Relaxed crystal structures

ZnInGaS4 (P63mc), relaxed in r2SCAN+rVV10:
{"group": "P6_3mc", "cell": {"a": 3.784, "c": 23.996}, "sites": [["Zn", "2a", 0, 0, 0], ["In", "2b", "1/3", "2/3", 0.1609], ["Ga", "2b", "1/3", "2/3", 0.8195], ["S", "2a", 0, 0, 0.1069], ["S", "2a", 0, 0, 0.3554], ["S", "2b", "1/3", "2/3", 0.7259], ["S", "2b", "1/3", "2/3", 0.9757]]}

CuInGeS4 (Imma), relaxed in r2SCAN+rVV10:
{"group": "Imma", "cell": {"a": 7.234, "b": 7.275, "c": 10.226}, "sites": [["Cu", "4e", 0, 0.25, 0.3817], ["In", "4a", 0, 0, 0], ["Ge", "4d", 0.25, 0.25, 0.75], ["S", "8h", 0, 0.9849, 0.2544], ["S", "8i", 0.2489, 0.25, 0.9855]]}

ZnInGaS4 (P3m1), relaxed in r2SCAN+rVV10:
{"group": "P3m1", "cell": {"a": 3.771, "c": 24.488}, "sites": [["Zn", "1a", 0, 0, 0.0226], ["Zn", "1a", 0, 0, 0.7011], ["In", "1b", "1/3", "2/3", 0.1841], ["In", "1b", "1/3", "2/3", 0.5511], ["Ga", "1c", "2/3", "1/3", 0.3402], ["Ga", "1c", "2/3", "1/3", 0.8406], ["S", "1c", "2/3", "1/3", 0.003], ["S", "1a", 0, 0, 0.1319], ["S", "1c", "2/3", "1/3", 0.2497], ["S", "1a", 0, 0, 0.3776], ["S", "1c", "2/3", "1/3", 0.501], ["S", "1b", "1/3", "2/3", 0.6476], ["S", "1c", "2/3", "1/3", 0.7502], ["S", "1b", "1/3", "2/3", 0.8782]]}

MgIn2S4 (P3m1), relaxed in r2SCAN+rVV10:
{"group": "P3m1", "cell": {"a": 3.935, "c": 24.794}, "sites": [["Mg", "1a", 0, 0, 0.032], ["Mg", "1a", 0, 0, 0.7023], ["In", "1b", "1/3", "2/3", 0.1887], ["In", "1b", "1/3", "2/3", 0.5533], ["In", "1c", "2/3", "1/3", 0.3487], ["In", "1c", "2/3", "1/3", 0.8487], ["S", "1c", "2/3", "1/3", 0.0126], ["S", "1a", 0, 0, 0.1405], ["S", "1c", "2/3", "1/3", 0.2513], ["S", "1a", 0, 0, 0.3912], ["S", "1c", "2/3", "1/3", 0.5077], ["S", "1b", "1/3", "2/3", 0.6484], ["S", "1c", "2/3", "1/3", 0.7517], ["S", "1b", "1/3", "2/3", 0.8912]]}

MgIn2S4 (P3m1), relaxed in r2SCAN:
{"group": "P3m1", "cell": {"a": 3.951, "c": 25.229}, "sites": [["Mg", "1a", 0, 0, 0.0179], ["Mg", "1a", 0, 0, 0.6868], ["In", "1b", "1/3", "2/3", 0.1733], ["In", "1b", "1/3", "2/3", 0.5403], ["In", "1c", "2/3", "1/3", 0.331], ["In", "1c", "2/3", "1/3", 0.8311], ["S", "1c", "2/3", "1/3", -0.0003], ["S", "1a", 0, 0, 0.1261], ["S", "1c", "2/3", "1/3", 0.2352], ["S", "1a", 0, 0, 0.3728], ["S", "1c", "2/3", "1/3", 0.4957], ["S", "1b", "1/3", "2/3", 0.634], ["S", "1c", "2/3", "1/3", 0.7358], ["S", "1b", "1/3", "2/3", 0.873]]}
